Relaxed structures from a DFT study of B on Ga's site next to a vacancy of As in GaAs (F-43m)

They can include metastable forms and reference structures, such as a clean host or a free molecule. Learned potentials proposed many of the starting structures, and made any amorphous part.

A periodic cell (As127BGa127, charge +3), relaxed in HSE06:
255
Lattice="-11.3671 11.3671 11.3671 11.3671 -11.3671 11.3671 11.3671 11.3671 -11.3671" pbc="T T T"
As 7.112 7.106 -7.096
As 9.943 9.943 -7.112
As 7.108 12.777 -7.1
Ga 5.687 5.69 -5.677
Ga 11.375 5.694 -5.679
Ga 8.531 8.532 -5.677
As 7.112 4.272 -4.257
As 7.097 9.943 -4.265
As 12.8 4.316 -4.215
As 9.961 7.108 -4.247
As 4.267 12.771 -4.246
Ga 11.349 8.585 -2.859
Ga 8.498 11.386 -2.861
Ga 5.693 2.855 -2.836
Ga 11.377 2.866 -2.831
Ga 8.53 5.694 -2.833
Ga 14.222 5.796 -2.83
Ga 5.671 8.525 -2.844
Ga 2.83 11.356 -2.831
Ga 5.675 14.21 -2.831
Ga 2.824 17.039 -2.818
As 7.121 1.445 -1.417
As 12.786 1.421 -1.422
As 15.585 4.249 -1.448
As 4.26 4.264 -1.424
As 9.994 4.316 -1.408
As 7.092 7.104 -1.426
As 4.258 9.942 -1.417
As 9.916 9.959 -1.434
As 7.097 12.79 -1.418
As 4.258 15.628 -1.414
As 12.907 7.317 -1.301
Ga 5.695 0.016 0.002
Ga 11.367 -0.004 0.004
Ga 2.846 2.839 -0.006
Ga 14.221 2.794 0.013
Ga 8.546 2.876 0.005
Ga 0.023 5.672 -0.017
Ga 5.675 5.685 0
Ga 11.378 5.796 0.013
Ga 2.841 8.521 0.004
Ga 8.489 8.541 -0.016
Ga 0.003 11.366 0.004
Ga 5.671 11.369 0
Ga 2.835 14.206 0.004
As 7.102 -1.418 1.419
As -1.405 1.404 1.426
As 4.262 1.424 1.417
As 9.932 1.412 1.415
As 15.627 1.382 1.419
As 12.759 4.249 1.377
As 1.428 4.261 1.417
As 7.094 4.26 1.421
As -1.383 7.106 1.419
As 4.258 7.101 1.424
As 9.893 7.108 1.417
As 1.428 9.956 1.424
As 7.092 9.951 1.421
As -1.413 12.801 1.415
As 4.258 12.791 1.421
As 1.417 15.631 1.419
Ga 11.378 8.512 2.729
Ga 17.055 -2.844 2.846
Ga 2.841 0.002 2.83
Ga 19.89 -0.011 2.834
Ga 0.01 2.843 2.834
Ga 5.676 2.835 2.846
Ga 17.039 2.777 2.831
Ga -2.778 5.694 2.831
Ga 2.843 5.679 2.846
Ga 5.675 8.525 2.84
Ga 8.53 11.358 2.831
Ga 5.687 14.202 2.835
Ga -2.836 17.057 2.846
Ga 2.841 17.052 2.833
Ga -0.003 19.892 2.83
Ga 11.35 -2.844 2.854
Ga 8.511 -0.006 2.852
Ga 14.191 -0.024 2.853
Ga 11.326 2.812 2.856
Ga 8.494 5.669 2.855
Ga 0.023 8.542 2.853
Ga -2.813 11.407 2.856
Ga 2.843 11.383 2.854
Ga 0.005 14.222 2.852
Ga 13.906 5.361 3.164
As 9.993 9.933 4.209
As 12.784 -4.261 4.261
As 4.262 -1.416 4.25
As 9.921 -1.426 4.28
As 15.625 -1.429 4.264
As 1.423 1.423 4.255
As 7.094 1.415 4.271
As 12.776 1.413 4.266
As 15.675 4.219 4.305
As -1.411 4.258 4.267
As 4.26 4.254 4.271
As 9.93 4.258 4.267
As -4.22 7.058 4.306
As 1.428 7.108 4.264
As 7.094 7.104 4.265
As 12.759 7.148 4.275
As 4.26 9.949 4.261
As -1.414 9.957 4.266
As -4.259 12.803 4.267
As 1.425 12.812 4.28
As 7.112 12.782 4.253
As -1.416 15.639 4.271
As 4.262 15.627 4.253
As 1.415 18.471 4.25
Ga 2.825 -2.826 5.647
Ga 8.546 8.52 5.649
Ga 8.49 -2.847 5.705
Ga 14.202 -2.847 5.686
Ga -0.02 0.019 5.657
Ga 5.672 -0.009 5.688
Ga 11.346 -0.011 5.695
Ga 17.042 -0.011 5.681
Ga -2.848 2.847 5.678
Ga 2.834 2.835 5.69
Ga 8.508 2.829 5.696
Ga 14.183 2.796 5.729
Ga -5.695 5.694 5.748
Ga 0.01 5.691 5.681
Ga 5.676 5.679 5.69
Ga 11.326 5.669 5.712
Ga 2.846 8.531 5.686
Ga -2.797 8.55 5.729
Ga -5.67 11.407 5.713
Ga 0.01 11.387 5.695
Ga 5.693 11.361 5.67
Ga -2.83 14.225 5.696
Ga 2.846 14.243 5.705
As 4.258 -4.259 7.052
As 9.954 -4.258 7.092
As 15.625 -4.263 7.101
As 1.407 -1.408 7.074
As 12.783 -1.422 7.104
As -1.429 1.428 7.096
As 4.258 1.405 7.12
As 9.926 1.409 7.115
As -4.259 4.258 7.115
As 1.423 4.269 7.102
As 7.094 4.254 7.11
As 12.776 4.259 7.112
As -7.107 7.106 7.143
As -1.405 7.098 7.121
As 4.262 7.108 7.101
As 9.933 7.109 7.113
As 7.121 9.941 7.08
As -4.26 9.957 7.112
As 1.421 9.95 7.104
As -7.11 12.801 7.113
As -1.41 12.807 7.115
As 4.257 12.779 7.092
As 7.05 -1.434 7.152
Ga 8.554 -5.698 8.486
Ga 14.21 -5.696 8.509
Ga 5.571 -2.856 8.537
Ga 11.37 -2.846 8.526
Ga 2.781 0.017 8.508
Ga 8.5 -0.011 8.536
Ga 5.672 2.836 8.534
Ga 11.346 2.83 8.535
Ga -0.02 2.868 8.506
Ga -2.845 5.691 8.536
Ga 2.841 5.695 8.523
Ga 8.511 5.673 8.531
Ga -5.673 8.542 8.549
Ga 0.01 8.536 8.536
Ga 5.695 8.523 8.509
Ga 11.367 8.521 8.529
Ga -8.522 11.366 8.529
Ga -2.831 11.387 8.536
Ga 2.845 11.363 8.526
Ga 8.536 11.356 8.505
Ga 5.697 14.18 8.485
As 9.953 -7.108 9.935
As 12.795 -4.267 9.936
As 7.117 -4.219 9.919
As 9.945 -1.42 9.945
As 12.783 1.421 9.947
As 1.407 1.451 9.933
As -1.424 4.269 9.949
As 4.262 4.274 9.941
As 1.424 7.108 9.95
As 7.102 7.106 9.943
As 4.266 9.938 9.936
As 9.945 9.945 9.942
As -1.422 9.95 9.947
As 7.107 12.78 9.935
As 7.05 1.373 9.959
As 9.921 4.245 9.951
As -4.262 7.108 9.953
As 12.777 7.1 9.953
As -7.102 9.956 9.953
As 4.049 -1.541 10.066
B 2.467 -2.468 10.992
Ga 6.005 -6.006 11.065
Ga 8.57 -8.571 11.342
Ga -0.018 0.017 11.307
Ga 8.572 -2.855 11.38
Ga 5.57 -0.012 11.381
Ga -2.836 2.835 11.36
Ga 8.49 2.82 11.372
Ga 2.825 2.878 11.351
Ga -5.68 5.679 11.369
Ga -0.003 5.695 11.367
Ga 5.682 5.691 11.367
Ga 11.35 5.671 11.369
Ga -8.522 8.521 11.367
Ga -2.84 8.531 11.371
Ga 2.845 8.525 11.371
Ga 8.527 8.521 11.361
Ga 5.694 11.343 11.35
Ga -11.357 11.356 11.356
As 1.54 -1.541 12.575
As 7.117 -1.393 12.744
As 7.147 -7.148 12.834
As -1.406 1.405 12.784
As 4.258 1.473 12.784
As -4.255 4.254 12.786
As 1.415 4.275 12.789
As 7.106 4.272 12.788
As -7.102 7.101 12.784
As -1.425 7.108 12.788
As 4.265 7.108 12.791
As 9.942 7.104 12.784
As -9.943 9.942 12.784
As 1.409 9.938 12.792
As 7.105 9.938 12.784
Ga 2.855 -0.012 14.096
Ga 0.008 2.837 14.198
Ga 5.697 2.872 14.223
Ga -2.836 5.679 14.202
Ga 2.841 5.691 14.208
Ga -5.686 8.525 14.2
Ga 6.005 -2.54 14.531
As 4.218 -1.393 15.643
As 1.433 1.373 15.576
As -1.416 4.254 15.62
As 4.262 4.272 15.632
As -4.261 7.104 15.62
Ga 0.01 -0.011 17.026
Ga -2.83 2.829 17.034
Ga 2.846 2.82 17.016
Ga -5.67 5.669 17.02
Ga 0.005 5.673 17.037
Ga 2.854 -2.855 17.098
As 1.425 4.245 18.447
As 1.419 -1.42 18.471
As -1.411 1.41 18.452
As -4.259 4.258 18.457
Ga 0.01 2.83 19.872
As 1.421 1.421 21.309

A periodic cell (As127BGa127, charge +1), relaxed in HSE06:
255
Lattice="-11.3671 11.3671 11.3671 11.3671 -11.3671 11.3671 11.3671 11.3671 -11.3671" pbc="T T T"
Ga 8.531 11.346 -8.532
As 7.114 7.103 -7.094
As 9.952 9.932 -7.11
As 7.122 12.741 -7.086
Ga 5.687 5.69 -5.672
Ga 11.385 5.687 -5.668
Ga 8.537 8.526 -5.671
Ga 5.676 11.346 -5.677
Ga 11.353 11.379 -5.705
Ga 8.52 14.199 -5.688
As 7.114 4.272 -4.252
As 15.625 7.105 -4.273
As 7.098 9.932 -4.256
As 9.943 12.788 -4.265
As 7.106 15.619 -4.259
As 12.805 4.312 -4.203
As 18.456 4.267 -4.241
As 9.968 7.105 -4.24
Ga 8.503 11.379 -2.855
Ga 5.692 2.848 -2.837
Ga 11.378 2.853 -2.83
Ga 17.039 2.872 -2.801
Ga 8.54 5.687 -2.823
Ga 14.243 5.754 -2.778
Ga 5.676 8.517 -2.833
Ga 11.364 8.576 -2.844
Ga 5.674 14.203 -2.843
As 7.124 1.442 -1.414
As 18.463 1.418 -1.419
As 4.259 4.261 -1.422
As 10.005 4.312 -1.403
As 7.101 7.099 -1.414
As 4.256 9.946 -1.422
As 9.921 9.957 -1.429
As 7.095 12.788 -1.418
As 4.255 15.625 -1.423
As 15.612 4.299 -1.348
As 12.911 7.317 -1.297
Ga 5.694 0.01 -0.001
Ga 17.042 -0.003 0.004
Ga 2.838 2.835 -0.007
Ga 14.18 2.814 -0.028
Ga 19.864 2.85 0.003
Ga 8.561 2.87 0.007
Ga 5.68 5.678 0.007
Ga 11.43 5.754 0.035
Ga 2.836 8.522 0
Ga 8.512 8.528 0.001
Ga 5.676 11.364 0.002
Ga 2.834 14.202 -0.003
Ga 8.529 14.2 -0.005
Ga 5.681 17.041 -0.002
Ga 2.84 19.889 -0.005
Ga 16.689 5.717 0.412
As 7.11 -1.412 1.422
As 12.78 -1.43 1.429
As 4.263 1.42 1.417
As 9.969 1.435 1.426
As 15.628 1.424 1.42
As 21.299 1.422 1.418
As 1.418 4.258 1.415
As 7.105 4.257 1.425
As 12.86 4.299 1.404
As 18.43 4.257 1.447
As 4.259 7.103 1.425
As 9.935 7.105 1.417
As 7.1 9.947 1.425
As 1.419 9.952 1.424
As 4.258 12.788 1.422
As 1.419 15.628 1.418
As 7.108 15.621 1.422
Ga 14.62 5.717 2.481
Ga 17.056 -2.843 2.848
Ga 2.843 -0.003 2.835
Ga 8.534 0.008 2.849
Ga 14.212 -0.003 2.834
Ga -0.003 2.836 2.833
Ga 5.684 2.831 2.848
Ga 11.407 2.872 2.831
Ga 2.839 5.674 2.84
Ga 8.523 5.676 2.844
Ga -0.001 8.526 2.836
Ga 5.68 8.525 2.847
Ga 11.457 8.467 2.763
Ga 8.544 11.348 2.842
Ga 5.689 14.198 2.844
Ga 2.848 17.045 2.839
Ga -2.831 17.057 2.846
Ga 0.008 19.884 2.835
Ga 11.35 -2.842 2.859
Ga 17.085 2.793 2.877
Ga -2.832 11.394 2.853
Ga 2.839 11.377 2.853
Ga 0.004 14.215 2.851
As 12.99 7.039 4.058
As 9.967 4.267 4.248
As 15.655 4.257 4.222
As 10.02 9.913 4.2
As 7.101 -4.264 4.268
As 12.76 -4.268 4.287
As 4.266 -1.42 4.259
As 9.92 -1.429 4.29
As 15.621 -1.43 4.263
As 1.422 1.421 4.254
As 7.105 1.413 4.277
As 12.789 1.418 4.255
As -1.418 4.252 4.265
As 4.263 4.254 4.267
As -4.225 7.049 4.302
As 1.419 7.104 4.255
As 7.108 7.103 4.26
As -1.42 9.953 4.26
As 4.263 9.955 4.269
As -4.261 12.806 4.265
As 1.426 12.809 4.283
As 7.118 12.78 4.264
As -1.411 15.639 4.273
As 4.266 15.624 4.264
As 1.426 18.466 4.26
Ga 11.473 5.696 5.571
Ga 8.569 8.518 5.648
Ga 14.193 8.474 5.649
Ga 11.326 -5.685 5.719
Ga 2.842 -2.839 5.672
Ga 8.488 -2.849 5.728
Ga 14.197 -2.845 5.688
Ga 5.682 -0.019 5.703
Ga 11.359 -0.001 5.683
Ga 2.836 2.833 5.688
Ga 8.537 2.842 5.68
Ga 14.211 2.85 5.656
Ga 17.026 5.647 5.699
Ga 0.001 5.684 5.674
Ga 5.685 5.68 5.683
Ga -2.816 8.543 5.71
Ga 2.841 8.524 5.677
Ga 11.374 11.349 5.663
Ga -5.674 11.394 5.694
Ga 0.004 11.379 5.689
Ga 5.689 11.375 5.693
Ga -2.832 14.223 5.694
Ga 2.847 14.237 5.72
Ga 8.521 14.209 5.697
Ga 5.685 17.043 5.682
As 10.01 7.089 7.038
As 15.622 -4.264 7.108
As 1.412 -1.41 7.08
As 12.774 -1.425 7.108
As 4.262 1.406 7.121
As 9.932 1.409 7.111
As 15.626 1.422 7.091
As 1.422 4.27 7.099
As 7.11 4.256 7.099
As 12.797 4.265 7.08
As -1.414 7.097 7.112
As 4.266 7.108 7.097
As 15.629 7.102 7.099
As 1.42 9.941 7.097
As 7.131 9.938 7.08
As 12.798 9.926 7.077
As -4.266 9.953 7.106
As -1.415 12.801 7.112
As 4.267 12.803 7.128
As 9.952 12.776 7.092
As 9.879 -4.278 7.169
As 7.041 -1.454 7.179
Ga 14.202 -5.695 8.518
Ga 11.348 -2.849 8.53
Ga 2.788 0.014 8.516
Ga 8.504 -0.018 8.533
Ga 14.201 0.001 8.518
Ga 5.684 2.839 8.53
Ga 11.363 2.842 8.509
Ga -0.018 2.866 8.508
Ga -2.852 5.684 8.527
Ga 2.843 5.695 8.518
Ga 8.56 5.682 8.485
Ga 14.205 5.679 8.52
Ga -5.69 8.526 8.525
Ga 0.003 8.529 8.53
Ga 5.7 8.525 8.51
Ga 11.371 8.518 8.507
Ga -2.837 11.379 8.53
Ga 2.845 11.355 8.52
Ga 8.524 11.366 8.518
Ga 8.412 -5.671 8.632
Ga 5.604 -2.9 8.616
As 12.781 -4.268 9.942
As 12.777 1.417 9.939
As 1.409 1.454 9.935
As 9.934 4.246 9.937
As -1.427 4.27 9.949
As 4.267 4.276 9.938
As -4.271 7.104 9.946
As 1.422 7.105 9.948
As 7.128 7.099 9.919
As 12.783 7.099 9.94
As -1.429 9.941 9.946
As 4.27 9.937 9.939
As 9.949 9.942 9.933
As -7.102 9.952 9.946
As 1.408 12.757 9.935
As 9.921 -7.102 9.956
As 9.918 -1.441 9.958
As 7.052 1.371 9.958
As 6.899 -4.328 10.15
As 4.048 -1.535 10.065
B 2.475 -2.468 11.002
Ga -0.01 0.014 11.315
Ga 11.361 -5.688 11.364
Ga 8.49 -2.893 11.352
Ga 5.57 -0.02 11.384
Ga 11.355 -0.012 11.364
Ga 8.496 2.821 11.362
Ga 2.828 2.88 11.354
Ga -0.008 5.695 11.369
Ga 5.693 5.695 11.357
Ga 11.359 5.672 11.361
Ga -2.85 8.524 11.368
Ga 2.843 8.526 11.37
Ga 8.528 8.522 11.356
Ga -0.007 11.355 11.371
Ga 11.359 11.368 11.361
As 1.539 -1.535 12.574
As 9.94 -4.265 12.788
As 7.1 -1.403 12.753
As -1.405 1.406 12.788
As 9.947 1.427 12.783
As 4.257 1.476 12.784
As 1.411 4.276 12.794
As 7.11 4.273 12.784
As -7.101 7.103 12.785
As -1.43 7.108 12.792
As 4.265 7.104 12.792
As 9.949 7.103 12.781
As -9.948 9.946 12.782
As 7.104 9.937 12.78
Ga 2.858 -0.02 14.096
Ga 8.539 -5.72 14.185
Ga 0.003 2.839 14.21
Ga 5.693 2.875 14.22
Ga -2.844 5.68 14.212
Ga 2.831 5.695 14.22
Ga -5.679 8.525 14.206
Ga 5.931 -2.636 14.457
As 4.227 -1.403 15.627
As 1.432 1.371 15.579
As -1.427 4.256 15.636
As 4.258 4.273 15.637
Ga 2.835 2.821 17.022
As 4.256 1.427 18.473
As 1.411 4.246 18.46
Ga 2.837 -0.012 19.882
Ga -0.017 2.842 19.889
As 1.413 1.417 21.303

A periodic cell (As127BGa127, charge +3), relaxed in DD-r2SCAN (8.6% exact exchange):
255
Lattice="-11.3151 11.3151 11.3151 11.3151 -11.3151 11.3151 11.3151 11.3151 -11.3151" pbc="T T T"
As 7.079 7.074 -7.064
As 9.898 9.898 -7.079
As 7.075 12.719 -7.068
Ga 5.661 5.665 -5.652
Ga 11.323 5.668 -5.653
Ga 8.492 8.494 -5.651
As 7.079 4.253 -4.237
As 12.74 4.295 -4.197
As 9.915 7.075 -4.228
As 7.064 9.898 -4.245
As 4.248 12.715 -4.228
Ga 5.667 2.841 -2.824
Ga 11.325 2.852 -2.818
Ga 8.49 5.668 -2.82
Ga 14.156 5.766 -2.818
Ga 5.646 8.486 -2.831
Ga 11.297 8.544 -2.846
Ga 2.817 11.305 -2.819
Ga 8.46 11.334 -2.847
Ga 5.649 14.146 -2.818
Ga 2.812 16.962 -2.805
As 7.088 1.438 -1.41
As 12.727 1.414 -1.416
As 4.24 4.244 -1.418
As 15.514 4.233 -1.439
As 9.946 4.295 -1.403
As 7.059 7.072 -1.419
As 4.239 9.898 -1.411
As 9.872 9.913 -1.427
As 7.064 12.732 -1.411
As 4.239 15.557 -1.407
As 12.847 7.277 -1.296
Ga 5.668 0.016 0.002
Ga 11.315 -0.004 0.004
Ga 2.833 2.827 -0.006
Ga 14.155 2.782 0.012
Ga 8.506 2.863 0.005
Ga 0.023 5.647 -0.016
Ga 5.649 5.659 0
Ga 11.325 5.766 0.012
Ga 2.828 8.483 0.003
Ga 8.45 8.501 -0.015
Ga 0.004 11.315 0.004
Ga 5.646 11.318 0
Ga 2.822 14.142 0.005
As 7.07 -1.411 1.412
As -1.4 1.399 1.42
As 4.243 1.418 1.411
As 9.889 1.407 1.409
As 15.555 1.377 1.412
As 1.421 4.242 1.411
As 7.061 4.241 1.415
As 12.704 4.233 1.371
As -1.378 7.074 1.412
As 4.239 7.069 1.418
As 9.849 7.076 1.411
As 1.421 9.911 1.418
As 7.059 9.906 1.415
As -1.408 12.741 1.409
As 4.239 12.733 1.415
As 1.41 15.559 1.412
Ga 11.325 8.474 2.72
Ga 11.299 -2.831 2.84
Ga 16.976 -2.831 2.833
Ga 2.828 0.003 2.818
Ga 8.474 -0.005 2.839
Ga 14.127 -0.023 2.839
Ga 19.799 -0.01 2.821
Ga 0.01 2.831 2.821
Ga 5.65 2.823 2.833
Ga 11.276 2.801 2.844
Ga 16.962 2.766 2.819
Ga 8.455 5.645 2.842
Ga -2.767 5.668 2.819
Ga 2.83 5.653 2.833
Ga 0.023 8.503 2.839
Ga 5.649 8.486 2.828
Ga 2.83 11.331 2.84
Ga 8.49 11.307 2.818
Ga -2.802 11.353 2.844
Ga 5.661 14.138 2.822
Ga 0.004 14.156 2.839
Ga -2.823 16.98 2.833
Ga 2.828 16.974 2.821
Ga -0.003 19.801 2.818
Ga 13.853 5.348 3.139
As 12.725 -4.241 4.242
As 4.243 -1.409 4.231
As 15.554 -1.421 4.245
As 1.417 1.417 4.236
As 12.718 1.406 4.246
As -1.405 4.239 4.247
As 9.885 4.239 4.248
As 1.421 7.076 4.245
As 7.061 7.072 4.245
As -1.407 9.912 4.246
As 4.24 9.904 4.242
As 9.946 9.889 4.191
As -4.239 12.745 4.247
As 7.079 12.724 4.234
As 4.243 15.556 4.234
As 1.409 18.387 4.231
As 9.877 -1.419 4.26
As 7.062 1.409 4.251
As 4.241 4.235 4.251
As 15.603 4.204 4.282
As -4.205 7.027 4.282
As 12.705 7.115 4.253
As 1.418 12.753 4.26
As -1.409 15.568 4.251
Ga 2.813 -2.814 5.623
Ga -0.019 0.019 5.632
Ga 8.506 8.482 5.624
Ga 5.667 11.31 5.646
Ga 8.452 -2.833 5.678
Ga 14.137 -2.833 5.66
Ga 5.646 -0.008 5.662
Ga 11.294 -0.01 5.669
Ga 16.964 -0.01 5.656
Ga -2.835 2.834 5.652
Ga 2.821 2.823 5.664
Ga 8.47 2.817 5.67
Ga 14.117 2.786 5.7
Ga 11.277 5.642 5.685
Ga -5.668 5.668 5.72
Ga 0.01 5.666 5.655
Ga 5.65 5.653 5.664
Ga -2.787 8.513 5.7
Ga 2.833 8.493 5.66
Ga 0.01 11.335 5.669
Ga -5.643 11.353 5.685
Ga -2.818 14.16 5.669
Ga 2.833 14.178 5.678
As 4.239 -4.239 7.022
As 1.401 -1.402 7.044
As 7.089 9.896 7.049
As 9.907 -4.238 7.061
As 15.554 -4.243 7.069
As 7.019 -1.426 7.119
As 12.725 -1.415 7.072
As -1.422 1.422 7.065
As 4.24 1.399 7.087
As 9.881 1.404 7.083
As -4.24 4.239 7.082
As 7.062 4.236 7.078
As 12.718 4.24 7.08
As 1.417 4.25 7.07
As -7.075 7.074 7.109
As -1.4 7.067 7.087
As 4.243 7.076 7.069
As 9.889 7.077 7.079
As -4.241 9.912 7.08
As 1.414 9.905 7.072
As -7.078 12.741 7.079
As -1.404 12.748 7.083
As 4.237 12.723 7.061
Ga 8.513 -5.673 8.449
Ga 5.672 14.117 8.448
Ga 14.145 -5.669 8.471
Ga 5.548 -2.841 8.497
Ga 11.319 -2.833 8.487
Ga 2.771 0.017 8.469
Ga 8.463 -0.01 8.497
Ga 5.646 2.825 8.495
Ga 11.294 2.818 8.497
Ga -0.02 2.854 8.468
Ga 8.474 5.648 8.491
Ga -2.831 5.666 8.497
Ga 2.828 5.669 8.484
Ga -5.648 8.503 8.51
Ga 0.009 8.497 8.496
Ga 5.668 8.484 8.471
Ga 11.315 8.483 8.491
Ga -8.483 11.315 8.491
Ga -2.818 11.335 8.497
Ga 2.832 11.311 8.487
Ga 8.497 11.305 8.466
As 9.908 -7.075 9.89
As 7.081 -4.2 9.877
As 12.736 -4.247 9.891
As 9.9 -1.413 9.899
As 1.401 1.443 9.888
As 7.019 1.368 9.912
As 12.725 1.415 9.901
As 9.877 4.226 9.905
As -1.417 4.25 9.904
As 4.243 4.255 9.896
As -4.242 7.076 9.908
As 1.417 7.076 9.904
As 7.07 7.074 9.897
As 12.719 7.068 9.908
As -7.069 9.911 9.908
As -1.415 9.905 9.901
As 4.246 9.893 9.89
As 9.9 9.9 9.897
As 7.074 12.722 9.89
As 4.037 -1.533 10.019
B 2.461 -2.462 10.948
Ga 5.967 -5.967 11.025
Ga 8.529 -8.529 11.289
Ga 8.533 -2.84 11.327
Ga -0.018 0.017 11.258
Ga 5.548 -0.011 11.327
Ga -2.823 2.823 11.308
Ga 8.452 2.808 11.32
Ga 2.813 2.864 11.3
Ga 11.299 5.646 11.317
Ga -5.654 5.653 11.317
Ga -0.003 5.669 11.315
Ga 5.656 5.666 11.315
Ga -8.484 8.483 11.315
Ga -2.827 8.493 11.32
Ga 2.831 8.486 11.318
Ga 8.488 8.482 11.309
Ga -11.306 11.305 11.305
Ga 5.667 11.292 11.299
As 1.532 -1.532 12.524
As 7.081 -1.39 12.686
As -1.4 1.4 12.727
As 4.239 1.465 12.726
As -4.236 4.235 12.728
As 1.409 4.255 12.73
As 7.073 4.253 12.73
As -7.069 7.069 12.726
As -1.418 7.076 12.73
As 4.246 7.076 12.733
As 9.897 7.072 12.726
As -9.898 9.898 12.726
As 1.403 9.893 12.733
As 7.073 9.894 12.726
As 7.11 -7.111 12.774
Ga 2.84 -0.011 14.035
Ga 0.008 2.825 14.133
Ga -2.823 5.653 14.137
Ga 2.828 5.666 14.143
Ga -5.659 8.486 14.136
Ga 5.67 2.859 14.157
Ga 5.967 -2.538 14.453
As 1.425 1.368 15.506
As -1.409 4.236 15.549
As -4.242 7.072 15.549
As 4.199 -1.39 15.568
As 4.243 4.253 15.56
Ga 0.01 -0.01 16.949
Ga 2.833 2.808 16.939
Ga -5.645 5.645 16.943
Ga 2.84 -2.84 17.02
Ga -2.818 2.817 16.957
Ga 0.004 5.648 16.961
As 1.412 -1.413 18.387
As -1.404 1.404 18.368
As -4.239 4.239 18.372
As 1.418 4.226 18.364
Ga 0.01 2.817 19.781
As 1.414 1.415 21.212
